Relaxed structures from a DFT study of Hf(OtBu)4 adsorbed on hydroxylated anatase TiO2(001), with 4.7 terminal OH per nm²

They can include metastable forms and reference structures, such as a clean host or a free molecule. Learned potentials proposed many of the starting structures, and made any amorphous part.

A slab (C16H60HfO160Ti72), relaxed in r2SCAN+rVV10 with the first 126 atoms held:
309
Lattice="16.0162 0 0 0 16.0162 0 0 0 36" pbc="T T F"
H 9.958 5.551 5
H 1.95 13.559 5
H 14.754 0.463 5.51
H 6.746 8.471 5.51
H 10.25 1.409 5.616
H 2.242 9.417 5.616
O 10.219 4.954 5.709
H 6.497 6.484 5.725
O 2.211 12.962 5.709
H 14.505 14.492 5.725
H 12.298 1.502 5.768
O 13.131 2.053 5.821
H 9.249 3.735 5.76
O 5.84 5.739 5.788
O 7.384 7.803 5.818
H 4.29 9.51 5.768
O 5.123 10.061 5.821
H 1.241 11.743 5.76
O 13.848 13.747 5.788
O 15.392 15.811 5.818
O 10.915 0.749 5.883
O 8.667 2.93 5.881
O 2.907 8.757 5.883
O 0.658 10.938 5.881
O 6.492 1.167 6.598
O 1.571 1.506 6.622
O 3.839 3.863 6.621
O 14.852 4.218 6.598
O 1.2 6.479 6.627
O 14.5 9.176 6.598
O 9.579 9.515 6.622
O 11.848 11.871 6.621
O 6.844 12.226 6.598
O 9.208 14.487 6.627
O 12.167 6.858 6.658
O 4.159 14.866 6.658
Ti 13.693 2.987 7.22
Ti 5.073 5.052 7.205
Ti 11.011 5.653 7.233
Ti 5.685 10.995 7.22
Ti 13.081 13.06 7.205
Ti 3.003 13.661 7.233
Ti 0.365 0.361 7.269
Ti 7.715 2.343 7.252
Ti 2.356 7.69 7.28
Ti 8.373 8.369 7.269
Ti 15.723 10.351 7.252
Ti 10.364 15.698 7.28
Ti 5.368 0.027 7.417
Ti 2.706 2.705 7.414
Ti 0.011 5.345 7.405
Ti 13.376 8.035 7.417
Ti 10.714 10.713 7.414
Ti 8.019 13.353 7.405
O 12.133 4.129 7.643
O 9.47 6.822 7.65
O 4.125 12.137 7.643
O 1.462 14.83 7.65
O 6.531 3.824 7.693
O 3.888 6.589 7.657
O 14.539 11.832 7.693
O 11.896 14.597 7.657
O 9.057 1.023 7.778
O 4.028 1.355 7.785
O 14.994 1.624 7.752
O 1.326 3.99 7.78
O 14.694 6.686 7.775
O 1.049 9.031 7.778
O 12.036 9.363 7.785
O 6.986 9.632 7.752
O 9.335 11.998 7.78
O 6.686 14.694 7.775
O 0.06 0.046 9.237
O 10.711 0.019 9.233
O 8.052 2.701 9.218
O 13.377 2.707 9.204
O 5.367 5.364 9.187
O 10.733 5.395 9.197
O 2.703 8.027 9.233
O 8.069 8.054 9.237
O 0.044 10.709 9.218
O 5.369 10.715 9.204
O 2.725 13.403 9.197
O 13.375 13.373 9.187
O 5.392 0.047 9.333
O 2.711 2.708 9.337
O 0.035 5.372 9.328
O 13.4 8.055 9.333
O 10.719 10.716 9.337
O 8.043 13.38 9.328
Ti 6.707 4.029 9.633
Ti 12.032 4.013 9.639
Ti 4.057 6.707 9.639
Ti 9.362 6.693 9.65
Ti 4.024 12.021 9.639
Ti 14.715 12.037 9.633
Ti 1.354 14.701 9.65
Ti 12.065 14.715 9.639
Ti 4.034 1.363 9.728
Ti 9.363 1.35 9.663
Ti 14.718 1.375 9.658
Ti 1.37 4.038 9.727
Ti 14.708 6.693 9.728
Ti 1.355 9.358 9.663
Ti 6.71 9.383 9.658
Ti 12.042 9.371 9.728
Ti 9.378 12.046 9.727
Ti 6.7 14.701 9.728
O 2.705 0.021 10.096
O 8.034 0.018 10.125
O 13.389 0.027 10.058
O 0.03 2.708 10.119
O 5.373 2.7 10.103
O 10.705 2.7 10.059
O 2.707 5.369 10.093
O 8.041 5.367 10.06
O 13.372 5.361 10.093
O 0.026 8.026 10.125
O 5.381 8.035 10.058
O 10.713 8.029 10.096
O 2.697 10.708 10.059
O 8.038 10.716 10.119
O 13.381 10.708 10.103
O 0.033 13.375 10.06
O 5.364 13.369 10.093
O 10.715 13.377 10.093
O 14.714 1.353 11.648
O 12.044 4.014 11.629
O 9.368 6.702 11.624
O 4.04 12.028 11.605
O 1.35 14.706 11.641
O 4.037 1.363 11.687
O 9.368 1.378 11.691
O 1.364 4.028 11.667
O 6.715 4.041 11.684
O 4.052 6.701 11.668
O 14.715 6.689 11.695
O 1.378 9.378 11.694
O 6.695 9.366 11.657
O 12.046 9.364 11.682
O 14.729 12.032 11.676
O 9.37 12.05 11.684
O 6.701 14.696 11.696
O 12.058 14.717 11.676
Ti 2.692 0.011 12.027
Ti 0.02 2.683 12.038
Ti 13.37 5.35 12.026
Ti 10.7 8.023 12.025
Ti 8.033 10.697 12.039
Ti 5.359 13.361 12.029
Ti 8.055 0.041 12.131
Ti 13.381 0.02 12.11
Ti 5.387 2.714 12.127
Ti 10.711 2.686 12.097
Ti 2.709 5.366 12.093
Ti 8.038 5.36 12.082
Ti 5.354 8.028 12.098
Ti 0.052 8.058 12.122
Ti 2.712 10.717 12.085
Ti 13.394 10.713 12.122
Ti 0.011 13.358 12.096
Ti 10.724 13.393 12.116
O 1.379 1.376 12.426
O 14.712 4.022 12.431
O 12.046 6.7 12.416
O 9.385 9.377 12.426
O 6.685 12.02 12.431
O 4.029 14.697 12.421
O 12.05 1.372 12.542
O 4.053 4.054 12.547
O 9.408 4.072 12.505
O 1.377 6.708 12.535
O 6.734 6.741 12.531
O 4.051 9.367 12.545
O 1.39 12.066 12.514
O 12.063 12.056 12.542
O 9.39 14.73 12.547
O 14.726 14.701 12.542
O 6.702 1.367 12.572
O 14.735 9.363 12.566
O 2.689 0.011 13.969
O 13.559 0.195 14.049
O 16.006 2.651 14.001
O 2.372 5.049 13.982
O 13.345 5.334 13.968
O 8.223 5.54 14.029
O 10.672 7.988 13.979
O 13.17 10.486 14.035
O 8.031 10.692 13.989
O 2.988 11.003 13.98
O 10.488 13.165 14.045
O 5.312 13.316 13.983
O 5.181 2.543 14.08
O 10.819 2.846 14.063
O 15.943 7.88 14.114
O 5.444 8.094 14.122
O 0.115 13.424 14.103
O 7.888 15.875 14.084
Ti 1.36 1.346 14.339
Ti 14.687 4.007 14.348
Ti 12.05 6.699 14.334
Ti 9.371 9.36 14.343
Ti 6.675 12.008 14.343
Ti 4.026 14.698 14.346
Ti 6.382 1.049 14.545
Ti 12.331 1.654 14.526
Ti 3.68 3.704 14.513
Ti 9.695 4.367 14.473
Ti 1.026 6.347 14.482
Ti 6.992 7.01 14.489
Ti 14.402 9.059 14.548
Ti 4.318 9.679 14.519
Ti 11.728 11.709 14.51
Ti 1.684 12.354 14.486
Ti 9.046 14.383 14.527
Ti 15 14.979 14.537
O 0.207 0.122 15.093
O 13.496 2.881 15.141
O 15.826 5.188 15.131
O 10.889 5.5 15.127
O 13.201 7.825 15.133
O 8.171 8.19 15.109
O 10.524 10.49 15.142
O 7.832 13.203 15.098
O 2.817 13.575 15.139
O 5.184 15.839 15.136
O 2.503 2.477 15.156
O 5.561 10.821 15.155
O 4.231 4.667 15.903
O 6.415 6.007 15.942
O 2.096 6.885 15.885
O 3.339 9.132 15.903
O 1.168 11.293 15.897
O 12.47 12.466 15.903
H 10.877 0.222 15.969
O 11.596 0.922 15.961
O 7.096 1.796 15.967
H 7.751 2.541 16.017
O 8.829 3.729 16
H 5.069 5.211 15.974
H 2.821 8.277 15.967
O 15.064 9.829 15.975
H 15.82 10.474 16.039
H 13.164 13.179 16.011
O 14.216 14.345 16.039
O 9.848 15.073 16.008
H 2.773 6.222 16.119
H 1.83 10.614 16.13
H 7.07 5.359 16.245
H 14.871 1.273 16.674
H 9.424 3.513 16.732
H 10.167 14.605 16.823
H 9.877 12.18 16.859
H 14.083 14.831 16.91
H 8.519 13.12 17.515
H 0.313 15.319 17.471
H 11.27 2.919 17.576
H 9.302 1.304 17.68
C 14.815 1.61 17.706
H 13.865 2.13 17.843
C 9.302 12.401 17.757
H 15.63 2.319 17.879
H 8.821 11.475 18.079
H 11.882 11.696 18.323
O 10.86 14.136 18.369
O 13.82 15.542 18.364
H 10.35 4.151 18.506
C 0.2 15.678 18.494
H 8.329 2.457 18.618
C 11.007 3.279 18.575
H 1.053 0.305 18.722
C 14.916 0.433 18.662
C 9.08 1.666 18.686
C 10.201 12.931 18.858
H 11.929 3.604 19.062
H 8.641 0.839 19.248
C 11.281 11.915 19.206
H 0.22 14.821 19.169
Hf 12.076 15.379 19.301
O 11.266 1.079 19.435
C 10.347 2.158 19.375
H 10.831 10.985 19.561
H 8.608 14.05 19.786
H 11.931 12.3 19.997
C 14.777 0.92 20.1
C 9.36 13.311 20.07
H 13.829 1.449 20.246
H 15.58 1.619 20.341
H 8.844 12.434 20.468
H 14.832 0.083 20.796
C 10.057 2.607 20.802
H 9.362 3.448 20.81
H 9.985 13.724 20.861
O 12.37 14.721 21.068
H 10.981 2.914 21.296
H 9.615 1.787 21.37
H 13.923 12.868 22.112
H 14.782 14.414 22.143
C 12.643 14.572 22.457
H 11.438 12.78 22.589
C 13.974 13.842 22.601
H 13.507 0.533 22.666
H 11.757 0.467 22.92
H 10.569 14.27 23.002
C 11.524 13.748 23.085
C 12.697 15.957 23.093
H 14.217 13.69 23.654
H 11.729 13.576 24.143
H 12.858 15.879 24.169

A slab (C16H60HfO160Ti72), relaxed in r2SCAN+rVV10 with the first 126 atoms held:
309
Lattice="16.0162 0 0 0 16.0162 0 0 0 36" pbc="T T F"
H 9.958 5.551 5
H 1.95 13.559 5
H 14.754 0.463 5.51
H 6.746 8.471 5.51
H 10.25 1.409 5.616
H 2.242 9.417 5.616
O 10.219 4.954 5.709
H 6.497 6.484 5.725
O 2.211 12.962 5.709
H 14.505 14.492 5.725
H 12.298 1.502 5.768
O 13.131 2.053 5.821
H 9.249 3.735 5.76
O 5.84 5.739 5.788
O 7.384 7.803 5.818
H 4.29 9.51 5.768
O 5.123 10.061 5.821
H 1.241 11.743 5.76
O 13.848 13.747 5.788
O 15.392 15.811 5.818
O 10.915 0.749 5.883
O 8.667 2.93 5.881
O 2.907 8.757 5.883
O 0.658 10.938 5.881
O 6.492 1.167 6.598
O 1.571 1.506 6.622
O 3.839 3.863 6.621
O 14.852 4.218 6.598
O 1.2 6.479 6.627
O 14.5 9.176 6.598
O 9.579 9.515 6.622
O 11.848 11.871 6.621
O 6.844 12.226 6.598
O 9.208 14.487 6.627
O 12.167 6.858 6.658
O 4.159 14.866 6.658
Ti 13.693 2.987 7.22
Ti 5.073 5.052 7.205
Ti 11.011 5.653 7.233
Ti 5.685 10.995 7.22
Ti 13.081 13.06 7.205
Ti 3.003 13.661 7.233
Ti 0.365 0.361 7.269
Ti 7.715 2.343 7.252
Ti 2.356 7.69 7.28
Ti 8.373 8.369 7.269
Ti 15.723 10.351 7.252
Ti 10.364 15.698 7.28
Ti 5.368 0.027 7.417
Ti 2.706 2.705 7.414
Ti 0.011 5.345 7.405
Ti 13.376 8.035 7.417
Ti 10.714 10.713 7.414
Ti 8.019 13.353 7.405
O 12.133 4.129 7.643
O 9.47 6.822 7.65
O 4.125 12.137 7.643
O 1.462 14.83 7.65
O 6.531 3.824 7.693
O 3.888 6.589 7.657
O 14.539 11.832 7.693
O 11.896 14.597 7.657
O 9.057 1.023 7.778
O 4.028 1.355 7.785
O 14.994 1.624 7.752
O 1.326 3.99 7.78
O 14.694 6.686 7.775
O 1.049 9.031 7.778
O 12.036 9.363 7.785
O 6.986 9.632 7.752
O 9.335 11.998 7.78
O 6.686 14.694 7.775
O 0.06 0.046 9.237
O 10.711 0.019 9.233
O 8.052 2.701 9.218
O 13.377 2.707 9.204
O 5.367 5.364 9.187
O 10.733 5.395 9.197
O 2.703 8.027 9.233
O 8.069 8.054 9.237
O 0.044 10.709 9.218
O 5.369 10.715 9.204
O 2.725 13.403 9.197
O 13.375 13.373 9.187
O 5.392 0.047 9.333
O 2.711 2.708 9.337
O 0.035 5.372 9.328
O 13.4 8.055 9.333
O 10.719 10.716 9.337
O 8.043 13.38 9.328
Ti 6.707 4.029 9.633
Ti 12.032 4.013 9.639
Ti 4.057 6.707 9.639
Ti 9.362 6.693 9.65
Ti 4.024 12.021 9.639
Ti 14.715 12.037 9.633
Ti 1.354 14.701 9.65
Ti 12.065 14.715 9.639
Ti 4.034 1.363 9.728
Ti 9.363 1.35 9.663
Ti 14.718 1.375 9.658
Ti 1.37 4.038 9.727
Ti 14.708 6.693 9.728
Ti 1.355 9.358 9.663
Ti 6.71 9.383 9.658
Ti 12.042 9.371 9.728
Ti 9.378 12.046 9.727
Ti 6.7 14.701 9.728
O 2.705 0.021 10.096
O 8.034 0.018 10.125
O 13.389 0.027 10.058
O 0.03 2.708 10.119
O 5.373 2.7 10.103
O 10.705 2.7 10.059
O 2.707 5.369 10.093
O 8.041 5.367 10.06
O 13.372 5.361 10.093
O 0.026 8.026 10.125
O 5.381 8.035 10.058
O 10.713 8.029 10.096
O 2.697 10.708 10.059
O 8.038 10.716 10.119
O 13.381 10.708 10.103
O 0.033 13.375 10.06
O 5.364 13.369 10.093
O 10.715 13.377 10.093
O 14.718 1.355 11.639
O 12.041 4.018 11.627
O 9.369 6.698 11.626
O 4.04 12.029 11.607
O 1.356 14.7 11.638
O 4.034 1.365 11.69
O 9.365 1.38 11.691
O 1.367 4.024 11.667
O 6.714 4.042 11.683
O 4.053 6.701 11.669
O 14.717 6.686 11.695
O 1.379 9.378 11.694
O 6.692 9.368 11.658
O 12.045 9.365 11.682
O 14.728 12.034 11.679
O 9.368 12.051 11.684
O 6.702 14.695 11.694
O 12.063 14.712 11.676
Ti 2.69 0.013 12.03
Ti 0.025 2.681 12.039
Ti 13.372 5.346 12.027
Ti 10.701 8.023 12.025
Ti 8.031 10.699 12.04
Ti 5.359 13.363 12.031
Ti 8.054 0.039 12.132
Ti 13.385 0.021 12.093
Ti 5.388 2.714 12.129
Ti 10.706 2.69 12.093
Ti 2.71 5.366 12.094
Ti 8.039 5.358 12.086
Ti 5.355 8.028 12.098
Ti 0.052 8.058 12.122
Ti 2.713 10.716 12.085
Ti 13.392 10.716 12.123
Ti 0.016 13.358 12.098
Ti 10.725 13.391 12.116
O 1.369 1.363 12.436
O 14.71 4.016 12.432
O 12.05 6.703 12.415
O 9.381 9.375 12.424
O 6.688 12.024 12.437
O 4.032 14.7 12.427
O 12.046 1.37 12.52
O 4.055 4.056 12.549
O 9.403 4.069 12.509
O 1.378 6.708 12.534
O 6.735 6.74 12.535
O 4.051 9.366 12.546
O 1.387 12.062 12.52
O 12.059 12.052 12.543
O 14.734 14.703 12.54
O 6.704 1.369 12.574
O 14.735 9.364 12.567
O 9.394 14.733 12.551
O 2.676 0 13.975
O 13.604 0.242 14.009
O 0.002 2.661 14.001
O 2.367 5.045 13.981
O 13.341 5.328 13.969
O 8.21 5.524 14.041
O 10.668 7.983 13.977
O 13.161 10.478 14.034
O 8.025 10.687 13.99
O 2.993 11.006 13.98
O 10.477 13.152 14.042
O 5.324 13.326 13.988
O 5.186 2.548 14.083
O 10.838 2.859 14.055
O 15.943 7.88 14.114
O 5.441 8.093 14.123
O 0.144 13.456 14.106
O 7.871 15.857 14.079
Ti 12.051 6.698 14.331
Ti 9.359 9.348 14.342
Ti 1.356 1.343 14.357
Ti 14.691 4.006 14.353
Ti 6.678 12.012 14.352
Ti 4.03 14.703 14.352
Ti 6.385 1.052 14.548
Ti 12.351 1.662 14.491
Ti 3.679 3.703 14.513
Ti 9.696 4.363 14.482
Ti 1.027 6.348 14.482
Ti 6.984 7.001 14.494
Ti 14.399 9.058 14.544
Ti 4.319 9.681 14.52
Ti 11.703 11.687 14.512
Ti 1.693 12.362 14.486
Ti 9.045 14.378 14.529
Ti 15.006 15.013 14.523
O 0.197 0.145 15.146
O 15.824 5.195 15.137
O 10.884 5.505 15.127
O 13.202 7.823 15.132
O 8.164 8.177 15.112
O 7.842 13.194 15.126
O 5.178 15.85 15.143
O 2.509 2.471 15.158
O 13.518 2.875 15.154
O 10.507 10.471 15.15
O 5.56 10.825 15.157
O 2.834 13.569 15.151
H 10.887 0.187 15.92
O 11.63 0.864 15.883
O 4.222 4.67 15.904
O 2.101 6.887 15.882
O 3.336 9.138 15.903
O 1.172 11.301 15.9
O 12.432 12.436 15.916
H 13.101 13.181 15.929
O 14.12 14.34 15.94
O 7.117 1.788 15.964
H 7.787 2.519 16.031
O 8.874 3.7 16.02
H 5.06 5.214 15.98
O 6.397 6.017 15.957
H 2.822 8.279 15.966
O 15.069 9.834 15.968
H 15.837 10.467 16.023
O 9.851 15.078 15.996
H 2.776 6.222 16.116
H 1.837 10.62 16.123
H 7.051 5.385 16.292
H 9.482 3.487 16.742
H 9.556 12.44 16.825
H 14.088 14.555 16.92
H 10.124 14.691 16.873
H 11.384 2.716 17.235
H 0.282 14.248 17.191
H 14.743 12.256 17.434
H 13.818 2.014 17.469
H 8.061 14.307 17.724
C 9.744 12.119 17.848
H 10.74 11.678 17.886
H 11.682 4.219 18.141
H 9.006 11.352 18.095
C 11.415 3.164 18.228
C 0.311 14.375 18.272
H 14.165 3.508 18.351
C 13.827 2.474 18.456
C 14.888 12.325 18.512
O 10.638 14.27 18.458
O 13.929 14.534 18.544
H 0.381 15.441 18.495
H 1.215 13.883 18.635
H 10.43 3.086 18.698
C 8.268 13.957 18.735
H 15.754 11.714 18.775
C 9.633 13.284 18.82
C 15.103 13.768 18.947
H 14.006 11.905 19.001
H 7.483 13.252 19.016
O 12.041 1.049 19.142
H 14.541 1.941 19.089
C 12.438 2.414 19.078
Hf 12.202 15.17 19.286
H 8.224 14.812 19.412
C 9.887 12.796 20.239
H 10.886 12.364 20.331
C 12.454 2.975 20.495
H 12.745 4.027 20.486
H 9.158 12.028 20.503
C 15.255 13.861 20.457
H 0.124 13.309 20.776
H 15.37 14.903 20.764
H 11.464 2.894 20.948
H 14.384 13.443 20.964
H 9.797 13.616 20.952
H 13.168 2.427 21.112
O 12.21 14.793 21.148
H 10.994 0.852 22.237
H 9.963 15.436 22.401
H 13.51 0.637 22.483
C 12.084 15.033 22.549
C 10.867 15.924 22.77
H 11.008 13.187 22.903
H 14.219 15.083 22.896
H 12.769 13.043 23.03
C 13.351 15.727 23.036
C 11.915 13.687 23.244
H 10.732 0.122 23.831
H 13.268 15.969 24.097
H 11.847 13.824 24.325

A slab (C16H60HfO160Ti72), relaxed in r2SCAN+rVV10 with the first 126 atoms held:
309
Lattice="16.0162 0 0 0 16.0162 0 0 0 36" pbc="T T F"
H 9.958 5.551 5
H 1.95 13.559 5
H 14.754 0.463 5.51
H 6.746 8.471 5.51
H 10.25 1.409 5.616
H 2.242 9.417 5.616
O 10.219 4.954 5.709
H 6.497 6.484 5.725
O 2.211 12.962 5.709
H 14.505 14.492 5.725
H 12.298 1.502 5.768
O 13.131 2.053 5.821
H 9.249 3.735 5.76
O 5.84 5.739 5.788
O 7.384 7.803 5.818
H 4.29 9.51 5.768
O 5.123 10.061 5.821
H 1.241 11.743 5.76
O 13.848 13.747 5.788
O 15.392 15.811 5.818
O 10.915 0.749 5.883
O 8.667 2.93 5.881
O 2.907 8.757 5.883
O 0.658 10.938 5.881
O 6.492 1.167 6.598
O 1.571 1.506 6.622
O 3.839 3.863 6.621
O 14.852 4.218 6.598
O 1.2 6.479 6.627
O 14.5 9.176 6.598
O 9.579 9.515 6.622
O 11.848 11.871 6.621
O 6.844 12.226 6.598
O 9.208 14.487 6.627
O 12.167 6.858 6.658
O 4.159 14.866 6.658
Ti 13.693 2.987 7.22
Ti 5.073 5.052 7.205
Ti 11.011 5.653 7.233
Ti 5.685 10.995 7.22
Ti 13.081 13.06 7.205
Ti 3.003 13.661 7.233
Ti 0.365 0.361 7.269
Ti 7.715 2.343 7.252
Ti 2.356 7.69 7.28
Ti 8.373 8.369 7.269
Ti 15.723 10.351 7.252
Ti 10.364 15.698 7.28
Ti 5.368 0.027 7.417
Ti 2.706 2.705 7.414
Ti 0.011 5.345 7.405
Ti 13.376 8.035 7.417
Ti 10.714 10.713 7.414
Ti 8.019 13.353 7.405
O 12.133 4.129 7.643
O 9.47 6.822 7.65
O 4.125 12.137 7.643
O 1.462 14.83 7.65
O 6.531 3.824 7.693
O 3.888 6.589 7.657
O 14.539 11.832 7.693
O 11.896 14.597 7.657
O 9.057 1.023 7.778
O 4.028 1.355 7.785
O 14.994 1.624 7.752
O 1.326 3.99 7.78
O 14.694 6.686 7.775
O 1.049 9.031 7.778
O 12.036 9.363 7.785
O 6.986 9.632 7.752
O 9.335 11.998 7.78
O 6.686 14.694 7.775
O 0.06 0.046 9.237
O 10.711 0.019 9.233
O 8.052 2.701 9.218
O 13.377 2.707 9.204
O 5.367 5.364 9.187
O 10.733 5.395 9.197
O 2.703 8.027 9.233
O 8.069 8.054 9.237
O 0.044 10.709 9.218
O 5.369 10.715 9.204
O 2.725 13.403 9.197
O 13.375 13.373 9.187
O 5.392 0.047 9.333
O 2.711 2.708 9.337
O 0.035 5.372 9.328
O 13.4 8.055 9.333
O 10.719 10.716 9.337
O 8.043 13.38 9.328
Ti 6.707 4.029 9.633
Ti 12.032 4.013 9.639
Ti 4.057 6.707 9.639
Ti 9.362 6.693 9.65
Ti 4.024 12.021 9.639
Ti 14.715 12.037 9.633
Ti 1.354 14.701 9.65
Ti 12.065 14.715 9.639
Ti 4.034 1.363 9.728
Ti 9.363 1.35 9.663
Ti 14.718 1.375 9.658
Ti 1.37 4.038 9.727
Ti 14.708 6.693 9.728
Ti 1.355 9.358 9.663
Ti 6.71 9.383 9.658
Ti 12.042 9.371 9.728
Ti 9.378 12.046 9.727
Ti 6.7 14.701 9.728
O 2.705 0.021 10.096
O 8.034 0.018 10.125
O 13.389 0.027 10.058
O 0.03 2.708 10.119
O 5.373 2.7 10.103
O 10.705 2.7 10.059
O 2.707 5.369 10.093
O 8.041 5.367 10.06
O 13.372 5.361 10.093
O 0.026 8.026 10.125
O 5.381 8.035 10.058
O 10.713 8.029 10.096
O 2.697 10.708 10.059
O 8.038 10.716 10.119
O 13.381 10.708 10.103
O 0.033 13.375 10.06
O 5.364 13.369 10.093
O 10.715 13.377 10.093
O 12.052 4.02 11.603
O 9.369 6.687 11.632
O 6.694 9.37 11.646
O 4.039 12.031 11.608
O 1.363 14.699 11.635
O 4.037 1.362 11.688
O 9.381 1.365 11.692
O 14.696 1.36 11.651
O 1.366 4.038 11.696
O 6.716 4.023 11.679
O 4.049 6.705 11.667
O 14.703 6.694 11.694
O 1.354 9.39 11.694
O 12.03 9.379 11.69
O 9.378 12.025 11.671
O 14.714 12.052 11.681
O 6.699 14.703 11.698
O 12.064 14.704 11.672
Ti 2.703 0.006 12.02
Ti 0.015 2.697 12.031
Ti 13.359 5.367 12.028
Ti 10.685 8.03 12.036
Ti 8.036 10.683 12.047
Ti 5.37 13.352 12.03
Ti 13.362 0.022 12.097
Ti 8.058 0.053 12.126
Ti 5.383 2.723 12.127
Ti 10.72 2.708 12.076
Ti 2.726 5.396 12.11
Ti 8.033 5.354 12.096
Ti 5.379 8.03 12.11
Ti 0.038 8.062 12.13
Ti 2.715 10.703 12.075
Ti 13.383 10.723 12.131
Ti 0.024 13.354 12.088
Ti 10.719 13.371 12.098
O 1.344 1.337 12.409
O 14.685 4.008 12.424
O 12.028 6.686 12.428
O 9.339 9.336 12.444
O 6.691 12.02 12.44
O 4.024 14.693 12.422
O 12.055 1.345 12.543
O 9.398 4.027 12.498
O 1.365 6.703 12.538
O 6.702 6.677 12.522
O 4.016 9.367 12.518
O 1.381 12.072 12.504
O 9.368 14.711 12.529
O 14.75 14.74 12.543
O 6.696 1.357 12.58
O 4.028 4.028 12.551
O 14.702 9.374 12.571
O 12.049 12.055 12.55
O 2.729 0.064 13.975
O 0.009 2.664 13.979
O 11.032 3.014 13.966
O 13.37 5.35 13.986
O 10.7 8.021 13.978
O 5.552 8.247 14.031
O 8.025 10.691 14
O 2.974 11.009 13.982
O 10.389 13.076 13.989
O 5.339 13.351 13.981
O 13.481 0.115 14.109
O 5.226 2.604 14.1
O 2.62 5.28 14.074
O 8.242 5.487 14.051
O 15.91 7.888 14.087
O 13.186 10.553 14.081
O 0.163 13.478 14.086
O 7.957 15.924 14.117
Ti 1.364 1.356 14.298
Ti 14.694 4.018 14.332
Ti 4.064 14.723 14.338
Ti 12.047 6.714 14.354
Ti 9.333 9.324 14.389
Ti 6.693 12.018 14.364
Ti 12.346 1.686 14.511
Ti 3.74 3.766 14.545
Ti 9.736 4.367 14.468
Ti 1.063 6.406 14.513
Ti 6.98 6.957 14.515
Ti 4.345 9.698 14.489
Ti 11.67 11.697 14.529
Ti 1.716 12.389 14.458
Ti 9.042 14.372 14.485
Ti 15.002 15.013 14.489
Ti 6.421 1.088 14.555
Ti 14.394 9.077 14.558
O 2.505 2.615 15.023
O 0.205 0.158 15.066
O 15.928 5.164 15.064
O 7.823 13.224 15.135
O 2.849 13.607 15.125
O 5.222 15.878 15.127
O 13.584 2.84 15.154
O 10.887 5.56 15.154
O 13.206 7.851 15.153
O 8.207 8.167 15.192
O 10.506 10.479 15.174
O 5.542 10.876 15.175
O 6.125 6.111 15.728
O 11.364 1.137 15.889
O 9.195 3.315 15.878
O 3.421 9.065 15.862
O 1.13 11.402 15.909
O 12.233 12.648 15.924
O 10.109 14.917 15.891
H 10.846 0.281 15.958
O 7.099 1.836 15.996
H 7.851 2.489 16.037
H 5.108 5.099 15.973
O 1.826 7.093 16.017
H 2.815 8.268 15.975
O 15.095 9.819 15.992
H 15.829 10.488 16.023
H 13.034 13.241 15.983
O 14.319 14.166 15.995
H 9.858 2.638 16.114
H 10.768 14.245 16.145
O 4.33 4.458 16.214
H 1.792 10.747 16.192
H 3.223 0.897 16.489
H 14.95 13.681 16.539
H 1.875 6.526 16.839
H 5.541 6.38 17.105
H 5.419 8.89 17.215
H 15.412 5.591 17.286
H 7.035 8.148 17.314
C 2.741 0.672 17.438
H 1.708 1.029 17.419
H 5.435 1.262 17.589
H 2.729 15.605 17.574
H 15.89 7.225 17.773
C 6.19 8.522 17.891
O 5.057 6.37 17.997
O 1.947 5.521 18.15
C 15.639 6.228 18.139
O 3.423 2.76 18.403
Hf 3.702 4.652 18.35
C 4.978 0.943 18.524
H 6.544 9.364 18.489
C 3.51 1.346 18.569
H 0.197 3.591 18.582
H 5.083 15.875 18.606
H 14.743 6.314 18.755
C 5.627 7.465 18.824
C 0.75 5.637 18.973
H 7.538 6.498 19.019
H 3.747 8.488 18.954
H 5.525 1.403 19.349
C 0.378 4.238 19.443
C 4.48 8.042 19.63
C 6.733 6.855 19.665
H 1.306 7.562 19.769
C 2.886 0.957 19.905
H 1.864 1.335 19.976
H 1.183 3.803 20.038
H 2.859 15.886 20
H 15.49 4.266 20.053
C 1.065 6.563 20.139
O 4.044 4.88 20.241
H 6.354 6.017 20.245
H 3.995 7.275 20.227
H 7.147 7.6 20.347
H 4.853 8.822 20.295
H 3.47 1.351 20.735
H 1.915 6.189 20.708
H 0.203 6.642 20.803
H 5.237 2.688 21.133
H 6.343 4.059 21.282
H 2.717 3.031 21.578
C 4.259 4.551 21.614
C 5.446 3.597 21.697
H 5.439 6.33 22.075
C 3.003 3.891 22.177
H 2.171 4.596 22.192
H 3.7 6.515 22.344
C 4.539 5.822 22.417
H 5.651 3.322 22.733
H 3.181 3.556 23.201
H 4.673 5.565 23.47

The free adsorbate (C16H36HfO4), relaxed in r2SCAN+rVV10:
57
C16H36HfO4
Hf 0.114 -0.196 -0.373
C 2.052 -1.539 2.846
C 0.688 -0.857 2.822
C 0.751 0.507 3.503
C -0.37 -1.739 3.478
O 0.315 -0.66 1.474
H 2.385 -1.715 3.871
H 2.001 -2.497 2.327
H 2.792 -0.914 2.342
H 1.487 1.141 3.004
H 1.033 0.409 4.553
H -0.222 0.998 3.448
H -1.346 -1.253 3.427
H -0.129 -1.926 4.527
H -0.432 -2.697 2.96
C -1.038 3.805 -0.838
C -1.772 2.524 -0.456
C -2.879 2.217 -1.46
C -2.336 2.626 0.958
O -0.841 1.463 -0.484
H -0.609 3.708 -1.836
H -1.715 4.661 -0.832
H -0.228 3.998 -0.131
H -3.622 3.017 -1.481
H -2.457 2.107 -2.46
H -3.38 1.285 -1.192
H -2.827 1.69 1.234
H -1.53 2.816 1.669
H -3.065 3.435 1.033
C 2.706 1.627 -2.736
C 2.961 0.843 -1.452
C 4.188 -0.051 -1.596
C 3.123 1.794 -0.268
O 1.841 0.009 -1.214
H 3.548 2.28 -2.973
H 2.552 0.939 -3.569
H 1.81 2.241 -2.624
H 4.046 -0.749 -2.422
H 4.339 -0.627 -0.681
H 5.085 0.542 -1.788
H 3.98 2.457 -0.404
H 2.226 2.41 -0.158
H 3.27 1.224 0.652
C -2.899 -2.272 -0.245
C -1.783 -2.669 -1.21
C -2.335 -2.887 -2.614
C -1.064 -3.918 -0.709
O -0.841 -1.613 -1.272
H -3.654 -3.057 -0.167
H -2.486 -2.092 0.751
H -3.386 -1.359 -0.592
H -3.066 -3.698 -2.625
H -1.524 -3.136 -3.299
H -2.819 -1.976 -2.97
H -1.745 -4.769 -0.65
H -0.65 -3.735 0.286
H -0.244 -4.172 -1.382
